Relaxed structures from a DFT study of these cases:
- an O vacancy with added S near the interface of amorphous SiO2 on amorphous InGaZnO4
- an O vacancy near the interface of amorphous SiO2 on amorphous InGaZnO4

They can include metastable forms and reference structures, such as a clean host or a free molecule. Learned potentials proposed many of the starting structures, and made any amorphous part.

A periodic cell (Ga20In20O149SSi35Zn20, charge +1, net moment 1 μB), relaxed in r2SCAN:
245
Lattice="11 0 0 0 11 0 0 0 26.3236" pbc="T T T"
O 6.896 4.54 0.037
Si 9.329 10.069 0.126
O 4.757 10.278 0.059
O 7.636 9.959 0.18
O 6.719 1.878 0.388
O 9.779 0.536 0.483
O 1.543 7.468 0.512
Zn 8.834 2.128 0.582
O 4.645 3.751 0.563
Zn 0.454 5.771 0.573
Ga 6.285 0.143 0.722
O 2.165 2.497 0.714
O 2.115 10.424 0.798
In 5.396 5.797 0.925
O 9.55 5.995 1.002
O 6.634 7.469 1.158
O 9.995 9.014 1.197
In 8.624 7.544 1.892
Ga 0.914 8.693 1.902
Zn 2.997 3.86 1.959
In 1.902 0.991 2.179
O 9.03 3.184 2.181
O 1.053 4.706 2.187
O 6.055 10.759 2.485
O 4.28 5.396 2.669
Zn 4.6 9.349 2.663
Ga 10.671 3.587 2.842
O 2.696 8.432 2.831
O 5.996 2.816 3.135
O 10.967 7.443 3.094
O 0.745 10.241 3.107
O 0.467 2.014 3.342
O 3.512 10.903 3.32
O 3.146 2.517 3.434
Zn 7.852 2.43 3.474
O 8.152 8.477 3.696
Ga 5.524 4.475 3.755
Zn 3.646 6.974 3.754
Zn 7.389 10.221 3.843
O 6.985 5.597 3.929
Zn 0.803 5.859 3.876
In 5.037 1.176 3.981
O 8.559 0.749 4.21
O 5.126 8.205 4.229
Ga 2.241 9.824 4.152
O 10.324 4.491 4.486
In 10.642 0.55 4.588
In 9.948 8.094 4.795
Zn 6.799 7.367 4.875
O 2.39 6.112 4.958
Ga 2.555 2.176 5.159
O 6.171 10.86 5.278
O 1.761 0.519 5.386
O 4.734 4.532 5.418
In 8.335 4.88 5.381
O 7.283 3.037 5.534
O 2.684 8.962 5.691
O 10.699 9.754 5.685
O 4.272 1.87 5.902
O 8.593 6.91 5.906
Zn 4.992 9.289 5.951
Zn 10.827 3.525 6.223
O 0.174 6.958 6.153
In 7.878 1.105 6.33
O 10.089 1.708 6.326
O 1.829 3.513 6.274
Ga 3.143 4.932 6.286
Ga 1.903 7.481 6.501
Ga 5.617 3.411 6.661
O 6.125 7.872 6.903
O 9.44 4.619 7.23
In 2.022 10.426 7.243
O 8.238 10.182 7.259
O 3.116 6.378 7.438
Ga 9.956 6.459 7.476
Zn 10.087 10.008 7.467
O 6.138 1.73 7.598
O 6.59 4.814 7.551
O 4.243 10.116 7.584
Ga 4.473 0.936 7.662
O 3.974 3.84 7.863
Ga 7.446 8.658 7.91
O 2.707 1.234 8.15
O 1.527 8.569 8.131
Zn 5.416 6.553 8.222
Zn 10.355 1.644 8.372
Ga 2.353 2.989 8.436
O 8.461 2.121 8.452
Ga 7.952 3.95 8.525
O 0.331 10.954 8.484
O 8.748 7.445 8.576
O 0.531 3.18 8.828
O 0.353 6.088 8.764
Ga 6.746 1.456 9.416
In 2.254 6.973 9.39
O 4.282 7.699 9.502
O 6.869 9.233 9.582
O 4.968 0.742 9.696
Ga 10.786 4.633 9.703
Zn 4.781 4.074 9.769
In 4.75 9.65 9.817
O 6.573 3.312 9.865
O 8.932 4.856 9.871
Zn 0.917 9.713 10.052
O 3.075 3.032 10.231
O 6.344 6.266 10.185
Ga 8.162 6.554 10.198
O 3.543 5.543 10.473
O 2.794 10.186 10.791
O 7.635 0.783 10.872
In 8.374 9.794 10.931
O 10.329 10.49 10.899
In 3.134 1.179 11.072
O 1.373 8.023 11.064
Ga 4.836 6.78 11.235
O 0.521 5.007 11.375
Zn 2.404 4.34 11.51
O 9.069 7.519 11.451
O 9.652 2.581 11.591
In 7.591 2.788 11.736
Ga 10.571 0.999 11.938
O 4.799 8.617 11.976
O 1.249 1.747 12.064
O 5.63 2.371 12.265
In 0.158 6.96 12.383
Zn 10.543 3.908 12.668
In 2.717 8.955 12.735
O 7.577 9.494 12.82
S 7.371 5.026 12.862
O 4.576 5.993 12.95
O 3.555 1.095 13.16
O 2.553 4.263 13.431
O 2.152 6.922 13.421
Zn 8.417 7.801 13.365
O 9.873 0.122 13.489
Si 5.099 1.503 13.512
Ga 5.772 9.191 13.516
O 5.941 0.115 13.675
O 10.065 5.57 13.681
O 10.277 8.393 13.687
O 1.286 10.101 13.709
Zn 7.888 0.228 13.786
Si 3.23 5.735 13.837
In 1.957 2.228 14.046
O 10.855 2.801 14.233
Si 10.766 9.873 14.15
O 8.154 2.151 14.316
O 6.695 7.748 14.405
O 4.104 9.221 14.518
O 5.124 2.391 14.846
In 6.627 3.703 14.962
Si 9.536 2.573 15.125
Si 9.737 5.527 15.282
O 3.536 5.723 15.434
O 9.041 4.07 15.648
O 8.669 6.695 15.624
Si 7.026 6.86 15.74
O 10.348 10.014 15.729
O 6.364 5.427 15.902
O 2.098 2.202 16.03
O 0.094 5.661 16.115
Si 4.054 9.773 16.064
O 9.844 1.559 16.326
O 5.412 10.625 16.294
O 2.766 10.683 16.381
O 7.926 10.844 16.532
Si 9.542 0.004 16.714
O 4.503 3.818 17.036
Si 3.68 5.206 16.965
O 6.592 7.707 17.038
Si 2.479 1.111 17.125
O 4.11 8.587 17.153
Si 6.518 0.243 17.269
O 6.337 1.873 17.349
O 2.182 4.99 17.573
Si 0.66 5.522 17.623
O 4.489 6.215 17.947
Si 5.207 7.653 17.891
O 3.805 1.494 18.003
Si 4.981 2.592 17.957
O 1.296 0.955 18.211
O 9.976 10.737 18.233
O 0.623 7.011 18.267
O 10.679 4.539 18.471
O 6.415 10.665 18.777
Si 10.966 0.723 19.071
O 10.105 2.079 19.29
O 5.693 8.185 19.349
O 5.397 3.135 19.422
O 2.628 8.136 19.639
Si 1.18 7.408 19.723
Si 10.39 3.591 19.756
Si 5.843 9.7 19.945
O 3.152 4.043 20.402
O 4.322 10.034 20.413
O 0.348 0.065 20.483
O 0.179 8.426 20.485
O 1.351 6.044 20.565
O 0.698 3.518 20.689
Si 4.727 3.885 20.677
O 9.159 4.146 20.677
O 5.286 5.393 20.88
Si 3.341 8.852 20.917
Si 1.808 4.593 21.085
Si 0.619 9.738 21.349
O 6.738 9.83 21.273
O 4.07 7.682 21.784
O 2.174 9.566 21.773
O 4.969 3.027 22.023
Si 5.037 6.428 22.099
Si 8.845 3.979 22.26
O 6.503 6.983 22.441
O 7.551 3.05 22.492
O 1.967 4.722 22.678
O 10.81 9.848 22.717
Si 6.75 10.387 22.814
O 6.079 0.857 22.905
O 8.915 8.05 22.872
Si 6.125 2.457 22.993
O 10.17 3.417 22.994
O 8.56 5.413 23.023
Si 7.875 6.886 23.24
O 8.325 10.614 23.161
O 4.407 5.573 23.355
Si 9.439 9.487 23.439
Si 2.952 5.051 23.899
O 6.066 9.378 23.851
O 5.81 2.939 24.511
Si 10.576 3.417 24.567
O 2.37 6.324 24.732
O 0.75 2.334 24.807
O 2.987 3.679 24.778
O 7.59 6.914 24.849
O 9.733 9.423 25.019
O 3.009 0.91 25.115
O 2.835 9.069 25.067
O 10.906 4.907 25.171
O 9.139 3.141 25.313
Si 2.259 2.354 25.416
In 8.71 5.24 25.631
In 6.184 8.445 25.639
Si 2.75 7.563 25.706
Si 3.16 10.46 25.883
Si 5.958 3.214 26.095
O 4.303 7.277 26.197

A periodic cell (Ga20In20O149SSi35Zn20, charge +4), relaxed in r2SCAN:
245
Lattice="11 0 0 0 11 0 0 0 26.3236" pbc="T T T"
Si 9.356 10.051 0.134
O 4.763 10.216 0.108
O 7.665 9.905 0.264
O 6.777 1.843 0.396
O 9.825 0.502 0.534
Zn 8.904 2.101 0.498
O 1.608 7.429 0.484
O 4.692 3.664 0.564
Zn 0.462 5.783 0.568
Ga 6.31 0.111 0.724
O 2.185 2.45 0.745
In 5.411 5.73 0.85
O 2.097 10.336 0.809
O 9.545 6.006 0.978
O 6.556 7.462 1.153
O 10.063 8.984 1.17
In 8.556 7.586 1.738
Ga 1.001 8.716 1.812
Zn 3.057 3.825 1.94
O 9.152 3.214 2.09
In 1.884 0.945 2.171
O 1.132 4.704 2.175
O 6.053 10.819 2.509
Zn 4.626 9.398 2.621
O 4.331 5.386 2.658
Ga 10.774 3.578 2.815
O 2.8 8.453 2.816
O 0.157 7.431 3.035
Zn 7.904 2.374 3.208
O 6.078 2.837 3.217
O 0.758 10.21 3.157
O 3.496 10.954 3.345
O 0.541 2.014 3.389
O 3.222 2.593 3.504
O 8.204 8.552 3.575
Zn 3.748 6.987 3.706
Ga 5.564 4.502 3.773
O 7.03 5.628 3.826
Zn 0.958 5.865 3.829
Zn 7.44 10.294 3.808
In 5.028 1.23 4.006
Ga 2.282 9.791 4.135
O 8.583 0.85 4.186
O 5.179 8.271 4.253
O 10.446 4.485 4.482
In 10.052 8.169 4.581
In 10.657 0.601 4.656
Zn 6.881 7.426 4.702
O 2.498 6.171 4.99
In 8.458 4.863 5.147
Ga 2.552 2.195 5.173
O 6.24 10.951 5.289
O 1.718 0.578 5.479
O 4.855 4.658 5.49
O 7.292 3.234 5.709
O 8.672 6.915 5.677
O 2.692 9.038 5.737
O 10.503 9.789 5.685
Zn 5.087 9.387 5.926
O 4.25 1.875 5.953
O 0.271 7.017 6.089
In 7.847 1.234 6.282
O 1.866 3.566 6.34
Zn 10.83 3.59 6.298
Ga 3.208 4.975 6.281
O 10.018 1.818 6.362
Ga 1.971 7.532 6.516
Ga 5.731 3.605 6.791
O 6.251 8.008 6.906
Ga 9.871 6.56 7.142
O 9.394 4.763 7.23
In 2.089 10.493 7.296
O 3.174 6.436 7.501
Zn 10.036 9.917 7.504
O 8.2 10.509 7.501
O 4.324 10.194 7.592
Ga 4.563 1.035 7.672
O 6.194 1.932 7.677
O 4.002 3.935 7.879
O 6.465 4.999 7.944
Ga 7.454 8.895 7.948
Zn 5.271 6.688 7.976
O 1.597 8.583 8.201
O 2.773 1.305 8.299
O 9.117 7.893 8.29
Zn 10.29 1.653 8.366
Ga 2.363 3.095 8.354
O 0.324 10.987 8.394
O 8.502 2.382 8.699
Ga 7.987 4.188 8.716
O 0.533 3.256 8.783
O 0.206 6.281 9.091
Ga 6.833 1.67 9.524
In 2.337 7.073 9.493
O 4.548 7.672 9.571
O 5.078 0.826 9.671
O 6.969 9.199 9.692
Zn 4.804 4.213 9.772
In 4.869 9.728 9.781
Ga 10.836 4.548 9.867
Ga 9.557 6.949 9.85
O 9.019 5.14 9.971
Zn 0.867 9.776 9.981
O 3.059 3.19 10.214
O 6.575 3.451 10.195
O 2.742 10.203 10.45
O 3.581 5.667 10.618
In 3.031 1.218 10.673
O 10.32 10.677 10.796
In 8.379 9.968 11.024
O 7.54 0.928 11.087
O 1.577 8.098 11.292
Ga 4.664 7.021 11.437
O 9.418 7.799 11.402
O 9.715 2.783 11.547
O 0.659 5.021 11.48
Zn 2.511 4.361 11.641
O 6.196 5.88 11.686
Ga 10.554 1.15 11.894
O 4.862 8.91 11.894
O 1.335 1.681 12.119
In 7.614 2.838 12.076
O 3.878 0.521 12.453
In 0.261 7.045 12.556
In 2.82 9.454 12.58
Zn 10.694 3.949 12.789
S 7.205 5.562 12.803
O 7.591 9.518 12.889
O 5.608 2.683 12.99
O 4.106 6.813 13.188
O 9.896 0.162 13.411
Zn 8.496 7.887 13.389
Si 4.881 1.266 13.464
O 2.962 4.462 13.514
Ga 5.726 9.338 13.532
O 9.999 5.612 13.617
O 10.325 8.513 13.778
O 1.327 10.357 13.822
O 5.993 0.194 13.908
Zn 7.942 0.228 13.974
Si 2.997 6.056 14.047
O 8.225 2.172 14.06
O 1.634 6.83 14.071
In 1.729 1.549 14.219
Si 10.774 9.997 14.19
O 10.87 2.77 14.28
O 6.395 5.368 14.337
O 3.98 9.411 14.456
O 3.895 1.871 14.629
In 4.712 3.824 14.597
O 6.48 8.017 14.573
Si 9.438 2.64 15.063
Si 9.642 5.538 15.205
Si 6.84 6.715 15.378
O 8.47 6.679 15.378
O 8.963 4.118 15.547
O 3.677 5.691 15.542
O 10.395 10.198 15.75
Si 3.992 9.613 16.088
O 1.632 1.775 16.201
O 10.89 5.771 16.153
O 9.612 1.663 16.323
O 5.36 10.402 16.399
O 7.88 10.806 16.377
Si 9.472 0.101 16.717
O 2.73 10.423 16.657
O 4.461 3.755 16.832
O 6.258 6.58 16.844
O 4.164 8.207 16.864
Si 3.486 5.106 17.08
Si 6.499 0.146 17.219
O 6.184 1.752 17.2
Si 2.314 0.865 17.319
O 1.966 4.769 17.416
Si 0.489 5.466 17.615
Si 5.122 7.308 17.802
Si 4.914 2.502 17.884
O 3.662 1.521 17.98
O 4.18 6.032 18.188
O 9.828 10.767 18.233
O 0.66 6.918 18.282
O 1.285 0.675 18.539
O 10.521 4.502 18.463
O 6.577 10.618 18.738
O 5.86 8.089 19.005
Si 10.821 0.626 19.21
O 10.041 2.037 19.32
O 5.354 3.187 19.262
O 2.663 8.067 19.561
Si 1.234 7.321 19.729
Si 10.322 3.552 19.77
Si 5.949 9.551 19.794
O 4.414 9.896 20.172
O 3.156 3.916 20.395
O 0.238 8.328 20.498
O 0.682 3.476 20.616
Si 4.744 3.843 20.62
O 1.45 5.97 20.57
O 0.013 10.942 20.643
O 9.133 4.132 20.721
O 5.263 5.365 20.817
Si 3.381 8.828 20.806
Si 1.817 4.492 21.076
O 6.76 9.61 21.178
Si 0.624 9.645 21.379
O 2.236 9.641 21.602
O 4.122 7.681 21.705
O 5.085 2.957 21.917
Si 5.03 6.384 22.057
Si 8.873 3.927 22.308
O 6.504 6.885 22.443
O 7.626 2.951 22.552
O 6.156 0.748 22.732
O 1.95 4.572 22.675
Si 6.841 10.28 22.685
O 10.964 9.594 22.833
Si 6.179 2.34 22.936
O 8.938 7.945 22.881
O 10.248 3.409 22.979
O 8.434 10.514 22.954
O 8.548 5.334 23.117
O 4.369 5.514 23.283
Si 7.865 6.823 23.266
Si 9.491 9.385 23.413
O 6.184 9.346 23.812
Si 2.932 4.994 23.869
O 5.789 2.75 24.472
Si 10.631 3.387 24.555
O 2.344 6.301 24.647
O 0.782 2.287 24.827
O 3.004 3.661 24.815
O 7.58 6.892 24.875
O 2.868 9.036 25.044
O 9.666 9.423 25.009
O 3.033 0.867 25.167
O 10.946 4.863 25.199
O 9.169 3.104 25.254
Si 2.286 2.321 25.437
In 8.743 5.198 25.597
Si 2.772 7.508 25.636
In 6.168 8.414 25.596
Si 3.168 10.403 25.893
Si 5.978 3.134 26.034
O 4.327 7.189 26.087
O 6.894 4.487 26.24

A periodic cell (Ga20In20O149SSi35Zn20, charge +2), relaxed in r2SCAN:
245
Lattice="11 0 0 0 11 0 0 0 26.3236" pbc="T T T"
O 6.876 4.519 0.015
Si 9.342 10.063 0.132
O 7.644 9.913 0.189
O 4.725 10.239 0.153
O 6.73 1.854 0.39
O 1.557 7.427 0.494
O 9.764 0.521 0.557
Zn 8.846 2.127 0.574
O 4.648 3.695 0.602
Zn 0.422 5.767 0.618
Ga 6.307 0.116 0.726
O 2.157 2.435 0.751
O 2.063 10.342 0.812
In 5.38 5.764 0.901
O 9.503 6.005 0.999
O 6.519 7.509 1.188
O 10.017 8.993 1.185
In 8.535 7.588 1.774
Ga 0.99 8.689 1.843
Zn 3.032 3.809 1.961
In 1.925 0.931 2.201
O 9.111 3.18 2.187
O 1.111 4.665 2.188
O 6.117 10.768 2.505
Zn 4.687 9.324 2.597
O 4.331 5.348 2.682
Ga 10.769 3.519 2.849
O 2.82 8.403 2.793
O 0.148 7.387 3.026
O 6.08 2.767 3.181
O 0.797 10.165 3.158
O 3.558 10.89 3.301
O 0.528 1.944 3.391
Zn 7.919 2.316 3.376
O 3.214 2.512 3.488
O 8.217 8.479 3.636
Zn 3.773 6.957 3.724
Ga 5.571 4.429 3.759
O 7.024 5.564 3.875
Zn 0.942 5.824 3.879
Zn 7.449 10.215 3.851
In 5.072 1.153 4.012
Ga 2.339 9.749 4.119
O 8.623 0.735 4.233
O 5.229 8.207 4.214
O 10.461 4.424 4.495
In 10.069 8.083 4.626
In 10.702 0.49 4.667
Zn 6.907 7.346 4.802
O 2.554 6.077 4.964
Ga 2.605 2.129 5.188
In 8.457 4.791 5.186
O 6.24 10.862 5.302
O 1.809 0.484 5.438
O 4.827 4.491 5.45
O 7.317 3.066 5.644
O 8.75 6.82 5.723
O 2.827 8.956 5.684
O 10.688 9.671 5.707
Zn 5.08 9.304 5.92
O 4.306 1.803 5.967
O 0.361 6.898 6.002
O 10.11 1.7 6.347
O 1.889 3.469 6.334
Zn 10.873 3.481 6.291
Ga 3.222 4.867 6.285
In 7.923 1.124 6.353
Ga 2.056 7.453 6.461
Ga 5.705 3.428 6.734
O 6.27 7.898 6.844
O 9.421 4.615 7.147
Ga 10.061 6.396 7.181
In 2.145 10.396 7.257
O 8.324 10.33 7.381
O 3.233 6.33 7.463
Zn 10.148 9.653 7.539
O 4.361 10.091 7.637
Ga 4.587 0.922 7.727
O 6.211 1.781 7.701
O 6.519 4.901 7.715
O 4.012 3.816 7.892
Ga 7.496 8.774 7.881
Zn 5.315 6.568 7.971
O 1.695 8.479 8.095
O 9.162 7.815 8.23
O 2.823 1.186 8.323
Zn 10.37 1.476 8.335
Ga 2.383 2.966 8.431
O 0.411 10.827 8.373
Ga 7.994 4.056 8.546
O 8.541 2.205 8.584
O 0.548 3.106 8.8
O 0.193 6.17 8.857
In 2.301 6.938 9.42
O 4.561 7.553 9.545
Ga 6.889 1.531 9.56
O 6.958 9.205 9.585
O 5.141 0.696 9.801
Zn 4.834 4.089 9.78
O 9.008 5.004 9.813
Ga 9.638 6.769 9.752
In 4.851 9.577 9.835
O 6.654 3.389 9.954
Zn 0.97 9.766 10.044
Ga 10.653 4.104 10.079
O 3.116 3.092 10.248
O 3.557 5.581 10.579
O 2.87 10.159 10.744
O 10.325 10.64 10.662
In 3.183 1.17 10.91
In 8.471 9.753 10.903
O 7.781 0.907 11.104
O 1.448 8.073 11.057
O 6.458 6.037 11.192
O 9.448 7.746 11.219
O 9.856 2.856 11.319
O 0.591 5.074 11.355
Ga 4.77 6.771 11.437
Zn 2.47 4.327 11.582
Ga 10.51 1.143 11.72
In 7.768 3.088 11.83
O 1.27 1.63 11.926
O 4.736 8.578 12.059
O 5.701 2.693 12.403
In 0.194 7.066 12.414
S 7.39 5.558 12.46
In 2.707 9.087 12.743
O 7.507 9.414 12.706
O 3.613 1.12 12.99
Zn 0.19 4.108 13.062
O 9.814 0.165 13.219
Zn 7.824 0.405 13.241
O 4.368 5.854 13.18
Si 5.09 1.625 13.509
O 2.192 4.44 13.493
O 2.07 7.134 13.536
Zn 8.353 7.811 13.46
O 5.937 0.224 13.598
O 10.232 8.507 13.632
Ga 5.736 9.303 13.565
O 10.202 5.69 13.694
O 1.218 10.304 13.741
O 8.182 2.294 13.829
In 1.743 1.482 14.003
Si 2.933 5.824 14.001
O 10.823 2.607 14.128
In 5.68 4.338 14.115
Si 10.634 10.005 14.063
O 6.565 7.938 14.544
O 4.003 9.37 14.497
O 4.989 2.539 14.815
Si 9.379 2.631 14.898
Si 9.702 5.593 15.245
O 9.048 4.131 15.428
O 8.579 6.757 15.465
O 3.292 5.763 15.568
O 10.196 10.187 15.603
O 6.272 5.448 15.657
Si 6.931 6.881 15.735
O 2.108 2.046 15.866
Si 3.981 9.775 16.101
O 9.478 1.642 16.157
O 10.981 5.756 16.189
O 5.29 10.689 16.287
O 2.653 10.587 16.522
Si 9.358 0.101 16.647
O 7.783 10.761 16.62
O 4.355 3.844 17.049
Si 2.421 1.104 17.124
Si 3.502 5.196 17.087
O 4.148 8.51 17.072
O 6.594 7.508 17.175
Si 6.399 0.256 17.306
O 6.255 1.868 17.387
O 2.013 4.95 17.688
Si 0.509 5.544 17.7
Si 4.918 2.624 17.934
Si 5.16 7.588 17.942
O 3.731 1.523 17.988
O 4.348 6.199 18.035
O 9.938 10.835 18.116
O 1.193 1.142 18.162
O 0.525 7.023 18.352
O 10.496 4.571 18.505
O 6.251 10.654 18.803
Si 10.892 0.782 19.021
O 9.983 2.091 19.328
O 5.324 3.183 19.401
O 5.58 8.176 19.392
O 2.541 8.129 19.71
Si 10.278 3.602 19.786
Si 1.091 7.405 19.806
Si 5.734 9.691 19.985
O 0.337 0.048 20.377
O 3.095 4.078 20.412
O 0.079 8.423 20.547
O 4.229 10.027 20.494
O 0.627 3.519 20.66
Si 4.674 3.919 20.667
O 9.081 4.169 20.742
O 1.262 6.048 20.661
O 5.237 5.427 20.888
Si 3.248 8.845 20.993
Si 1.737 4.576 21.104
Si 0.534 9.773 21.334
O 6.662 9.808 21.298
O 2.067 9.564 21.831
O 3.996 7.68 21.858
O 4.936 3.061 22.012
Si 4.979 6.426 22.131
Si 8.799 3.977 22.32
O 6.445 6.975 22.511
O 7.515 3.043 22.562
O 1.912 4.615 22.704
O 10.667 9.982 22.655
Si 6.637 10.386 22.829
O 5.982 0.863 22.873
O 8.867 8.063 22.909
Si 6.063 2.457 22.991
O 10.149 3.424 23.018
O 8.518 5.411 23.115
O 8.193 10.603 23.248
Si 7.832 6.896 23.286
O 4.356 5.527 23.362
Si 9.367 9.525 23.446
Si 2.904 4.999 23.9
O 5.909 9.409 23.874
O 5.74 2.898 24.524
Si 10.569 3.397 24.586
O 2.309 6.298 24.686
O 0.728 2.299 24.841
O 2.956 3.655 24.83
O 7.563 6.944 24.903
O 9.758 9.473 25.009
O 2.84 9.035 25.068
O 2.987 0.864 25.161
O 10.897 4.875 25.218
O 9.119 3.12 25.312
Si 2.239 2.315 25.447
In 8.701 5.224 25.613
In 6.107 8.432 25.62
Si 2.733 7.511 25.663
Si 3.139 10.409 25.908
Si 5.944 3.178 26.095
O 4.285 7.199 26.132

A periodic cell (Ga20In20O149SSi35Zn20), relaxed in r2SCAN:
245
Lattice="11 0 0 0 11 0 0 0 26.3236" pbc="T T T"
O 4.775 10.294 0.047
Si 9.33 10.079 0.12
O 7.638 9.97 0.183
O 9.782 0.551 0.446
O 6.74 1.891 0.407
O 1.558 7.48 0.516
Zn 8.853 2.146 0.619
O 4.663 3.748 0.585
Zn 0.462 5.784 0.596
Ga 6.295 0.157 0.734
O 2.182 2.505 0.738
O 2.127 10.437 0.81
In 5.416 5.798 0.93
O 9.555 6.023 0.993
O 6.651 7.472 1.155
O 10.009 9.036 1.19
In 8.641 7.566 1.905
Ga 0.93 8.71 1.91
Zn 3.005 3.883 1.986
In 1.91 1.001 2.201
O 9.047 3.23 2.193
O 1.072 4.73 2.197
O 6.064 10.776 2.493
O 4.308 5.405 2.675
Zn 4.632 9.368 2.707
O 2.727 8.451 2.831
Ga 10.698 3.606 2.861
O 10.971 7.465 3.084
O 0.749 10.239 3.136
O 6.008 2.832 3.154
O 0.455 2.008 3.324
O 3.525 10.925 3.327
O 3.148 2.536 3.448
Zn 7.866 2.475 3.485
O 8.17 8.539 3.676
Ga 5.559 4.5 3.775
Zn 3.676 6.988 3.752
O 7.019 5.619 3.901
Zn 0.805 5.9 3.92
Zn 7.413 10.278 3.864
In 5.045 1.2 4.009
O 8.569 0.81 4.228
Ga 2.26 9.839 4.152
O 5.152 8.211 4.26
O 10.372 4.516 4.494
In 10.652 0.598 4.656
In 9.97 8.171 4.786
O 2.433 6.125 4.938
Zn 6.844 7.394 4.875
Ga 2.568 2.209 5.176
O 6.174 10.882 5.28
O 1.765 0.556 5.391
O 4.77 4.567 5.437
In 8.403 4.92 5.359
O 7.298 3.122 5.558
O 2.678 9.002 5.7
O 8.604 6.94 5.837
O 10.598 9.826 5.763
O 4.271 1.889 5.919
Zn 5.04 9.31 5.973
O 0.214 6.985 6.079
O 10.113 1.838 6.313
O 1.872 3.556 6.28
Zn 10.873 3.631 6.316
Ga 3.172 4.976 6.29
In 7.93 1.209 6.355
Ga 1.917 7.516 6.505
Ga 5.639 3.482 6.713
O 6.219 7.935 6.942
O 9.462 4.744 7.243
In 2.005 10.475 7.247
O 3.094 6.409 7.432
Ga 10.013 6.59 7.473
O 8.187 10.475 7.47
O 6.145 1.814 7.608
O 6.587 4.884 7.628
Zn 10.055 9.785 7.639
O 4.255 10.142 7.575
Ga 4.507 0.963 7.672
O 4.003 3.895 7.896
Ga 7.523 8.808 7.905
O 1.562 8.603 8.146
O 2.741 1.26 8.198
Zn 10.36 1.635 8.347
Zn 5.578 6.605 8.302
O 9.221 8.078 8.269
Ga 2.386 3.031 8.44
O 8.492 2.211 8.457
O 0.325 10.974 8.452
Ga 7.951 4.012 8.575
O 0.408 6.118 8.719
O 0.55 3.226 8.755
Ga 6.827 1.469 9.401
In 2.279 6.974 9.388
O 4.318 7.657 9.498
Ga 10.784 4.673 9.636
O 6.857 9.085 9.617
O 5.027 0.726 9.684
In 4.776 9.623 9.748
Zn 4.833 4.098 9.826
O 8.948 5.001 9.798
O 6.624 3.296 9.941
Zn 0.921 9.673 9.99
O 3.116 3.05 10.242
O 6.239 6.133 10.31
O 3.466 5.561 10.581
O 2.846 10.127 10.736
O 10.315 10.386 10.841
O 7.628 0.678 10.86
In 8.381 9.639 10.934
In 3.129 1.137 10.961
Ga 7.95 6.065 10.962
O 1.385 8.022 11.069
O 0.485 4.989 11.318
Ga 4.76 6.737 11.296
O 9.713 2.528 11.412
Zn 2.319 4.274 11.522
O 9.007 7.465 11.523
Ga 10.562 0.938 11.833
O 1.263 1.637 11.946
In 7.672 2.583 11.857
O 4.765 8.492 12.043
In 0.156 6.942 12.346
O 5.646 2.501 12.413
Zn 10.454 3.895 12.619
In 2.703 8.971 12.717
S 7.793 4.871 12.842
O 7.567 9.464 12.862
O 3.555 1.042 13.051
O 4.519 5.739 13.098
O 9.902 0.058 13.397
O 2.164 6.918 13.401
O 2.426 4.192 13.457
Zn 8.482 7.847 13.522
Ga 5.755 9.165 13.541
Si 5.047 1.478 13.552
O 5.91 0.108 13.665
O 10.425 5.553 13.74
O 10.36 8.395 13.681
O 1.34 10.155 13.743
Zn 7.895 0.169 13.812
Si 3.06 5.659 13.899
In 1.871 2.051 13.976
O 8.184 2.06 14.096
O 10.818 2.668 14.094
In 5.713 4.195 14.086
Si 10.804 9.887 14.128
O 6.636 7.712 14.408
O 4.076 9.202 14.519
O 4.95 2.436 14.835
Si 9.468 2.541 14.995
Si 9.809 5.477 15.233
O 8.651 6.627 15.437
O 3.389 5.639 15.492
O 9.157 4.033 15.563
O 6.303 5.302 15.662
Si 6.999 6.718 15.657
O 10.349 10.024 15.696
O 2.058 2.042 15.962
Si 4.05 9.702 16.079
O 9.761 1.551 16.239
O 0.045 5.741 16.216
O 5.385 10.593 16.279
O 2.74 10.546 16.474
O 7.899 10.789 16.47
Si 9.511 0.011 16.659
Si 3.585 5.142 17.033
Si 2.454 1.025 17.119
O 4.391 3.763 17.065
O 6.655 7.458 17.054
O 4.201 8.484 17.118
Si 6.508 0.199 17.244
O 6.305 1.8 17.382
O 2.103 4.971 17.681
Si 0.587 5.532 17.702
Si 4.955 2.54 17.931
Si 5.26 7.531 17.883
O 3.775 1.437 17.987
O 4.458 6.138 17.972
O 1.266 0.934 18.213
O 9.928 10.751 18.19
O 0.568 7.013 18.359
O 10.602 4.549 18.535
O 6.459 10.559 18.733
Si 10.926 0.702 19.053
O 10.079 2.06 19.308
O 5.73 8.099 19.336
O 5.358 3.096 19.408
O 2.613 8.12 19.657
Si 10.347 3.567 19.791
Si 1.174 7.385 19.791
Si 5.873 9.624 19.91
O 3.124 3.976 20.437
O 4.354 9.988 20.363
O 0.297 0.024 20.463
O 1.376 6.021 20.621
O 0.185 8.389 20.581
O 0.66 3.503 20.719
Si 4.709 3.847 20.666
O 9.117 4.107 20.723
O 5.244 5.37 20.863
Si 3.35 8.848 20.909
Si 1.793 4.552 21.117
O 6.748 9.781 21.253
Si 0.628 9.741 21.37
O 4.077 7.682 21.788
O 2.2 9.608 21.756
O 4.985 3.011 22.021
Si 5.031 6.409 22.084
Si 8.838 3.959 22.308
O 6.511 6.94 22.413
O 7.554 3.026 22.567
O 1.957 4.676 22.712
O 10.835 9.858 22.751
Si 6.759 10.358 22.786
O 6.075 0.824 22.879
O 8.921 8.041 22.86
Si 6.115 2.423 23.007
O 10.175 3.411 23.026
O 8.565 5.405 23.058
O 8.334 10.604 23.124
Si 7.873 6.883 23.237
O 4.402 5.562 23.347
Si 9.444 9.48 23.432
O 6.091 9.347 23.833
Si 2.951 5.053 23.912
O 5.771 2.876 24.527
Si 10.594 3.428 24.596
O 2.377 6.347 24.719
O 0.767 2.345 24.831
O 3 3.7 24.817
O 7.586 6.929 24.843
O 9.71 9.412 25.015
O 3.02 0.924 25.129
O 2.847 9.083 25.077
O 10.927 4.922 25.183
O 9.16 3.159 25.348
Si 2.275 2.368 25.443
In 8.719 5.259 25.63
In 6.19 8.456 25.646
Si 2.762 7.573 25.71
Si 3.172 10.473 25.895
Si 5.96 3.208 26.098
O 4.314 7.277 26.194
O 6.89 4.548 26.309
